Relaxed structures from a DFT study of the reaction SiH2Br2(g) → SiH2Br* + Br* (dissociative adsorption; the two halves go to the two atoms of one dimer) at whichever two nearby dimer atoms give the lowest path (bare Si and bare Si) on clean Si(001)-2×1

They can include metastable forms and reference structures, such as a clean host or a free molecule. Learned potentials proposed many of the starting structures, and made any amorphous part.

A slab (Br2H34Si113), relaxed in r2SCAN+rVV10 with the first 64 atoms held:
149
Lattice="15.3748 0 0 0 15.3748 0 0 0 27.5" pbc="T T F"
H 1.922 0.789 6
H 5.766 0.789 6
H 9.609 0.789 6
H 13.453 0.789 6
H 1.922 3.055 6
H 5.766 3.055 6
H 9.609 3.055 6
H 13.453 3.055 6
H 1.922 4.633 6
H 5.766 4.633 6
H 9.609 4.633 6
H 13.453 4.633 6
H 1.922 6.899 6
H 5.766 6.899 6
H 9.609 6.899 6
H 13.453 6.899 6
H 1.922 8.476 6
H 5.766 8.476 6
H 9.609 8.476 6
H 13.453 8.476 6
H 1.922 10.742 6
H 5.766 10.742 6
H 9.609 10.742 6
H 13.453 10.742 6
H 1.922 12.32 6
H 5.766 12.32 6
H 9.609 12.32 6
H 13.453 12.32 6
H 1.922 14.586 6
H 5.766 14.586 6
H 9.609 14.586 6
H 13.453 14.586 6
Si 1.922 1.922 6.968
Si 5.766 1.922 6.968
Si 9.609 1.922 6.968
Si 13.453 1.922 6.968
Si 1.922 5.766 6.968
Si 5.766 5.766 6.968
Si 9.609 5.766 6.968
Si 13.453 5.766 6.968
Si 1.922 9.609 6.968
Si 5.766 9.609 6.968
Si 9.609 9.609 6.968
Si 13.453 9.609 6.968
Si 1.922 13.453 6.968
Si 5.766 13.453 6.968
Si 9.609 13.453 6.968
Si 13.453 13.453 6.968
Si 0 1.922 8.327
Si 3.844 1.922 8.327
Si 7.687 1.922 8.327
Si 11.531 1.922 8.327
Si 0 5.766 8.327
Si 3.844 5.766 8.327
Si 7.687 5.766 8.327
Si 11.531 5.766 8.327
Si 0 9.609 8.327
Si 3.844 9.609 8.327
Si 7.687 9.609 8.327
Si 11.531 9.609 8.327
Si 0 13.453 8.327
Si 3.844 13.453 8.327
Si 7.687 13.453 8.327
Si 11.531 13.453 8.327
Si 3.863 0.002 9.692
Si 7.626 0.002 9.688
Si 11.536 0.003 9.695
Si 15.307 0.001 9.684
Si 3.902 3.839 9.674
Si 7.675 3.84 9.682
Si 11.601 3.839 9.678
Si 15.359 3.842 9.685
Si 3.857 7.69 9.681
Si 7.634 7.688 9.677
Si 11.569 7.694 9.672
Si 15.315 7.688 9.681
Si 3.902 11.532 9.681
Si 7.67 11.53 9.687
Si 11.58 11.527 9.693
Si 15.35 11.531 9.687
Si 1.888 0.001 10.943
Si 1.954 3.843 10.94
Si 9.646 3.827 10.933
Si 1.892 7.686 10.944
Si 9.604 7.697 10.912
Si 1.947 11.533 10.939
Si 9.569 0.015 10.969
Si 9.623 11.522 10.968
Si 13.42 0.004 11.146
Si 5.786 3.826 11.121
Si 13.485 3.842 11.141
Si 5.74 7.69 11.124
Si 13.435 7.688 11.143
Si 5.79 11.54 11.137
Si 13.473 11.531 11.148
Si 5.743 0.006 11.154
Si 9.694 5.771 12.192
Si 1.923 1.924 12.271
Si 9.598 1.937 12.312
Si 1.928 5.764 12.271
Si 1.915 9.611 12.266
Si 9.625 9.584 12.279
Si 1.922 13.452 12.269
Si 9.603 13.455 12.283
Si 5.743 5.754 12.499
Si 13.456 5.763 12.545
Si 5.742 9.611 12.535
Si 5.776 1.931 12.571
Si 13.443 1.925 12.557
Si 13.445 9.609 12.557
Si 5.767 13.454 12.558
Si 13.447 13.456 12.555
Si 7.835 5.765 13.599
Si 0.103 1.818 13.804
Si 3.74 2.032 13.807
Si 11.427 2.062 13.832
Si 3.747 5.652 13.806
Si 11.425 5.665 13.775
Si 0.108 5.868 13.801
Si 0.102 9.502 13.806
Si 7.768 9.568 13.784
Si 3.727 9.723 13.802
Si 11.407 9.67 13.806
Si 3.737 13.347 13.806
Si 11.418 13.369 13.812
Si 0.104 13.558 13.803
Si 7.789 13.576 13.823
Si 7.797 1.865 13.856
Si 2.856 0.003 14.539
Si 10.539 0.033 14.549
Si 0.994 3.843 14.543
Si 2.859 7.685 14.528
Si 0.99 11.53 14.541
Si 8.712 11.565 14.559
Si 8.655 3.888 14.73
Si 8.465 7.608 14.911
Si 10.874 7.653 14.917
Si 10.924 11.521 15.233
Si 0.632 0.001 15.253
Si 8.315 0.018 15.268
Si 3.221 3.843 15.271
Si 10.974 3.884 15.304
Si 0.639 7.683 15.254
Si 3.216 11.534 15.268
Si 7.467 6.971 16.925
Br 7.547 4.647 17.046
H 6.005 7.226 16.959
Br 11.591 7.634 17.052
H 8.087 7.359 18.211
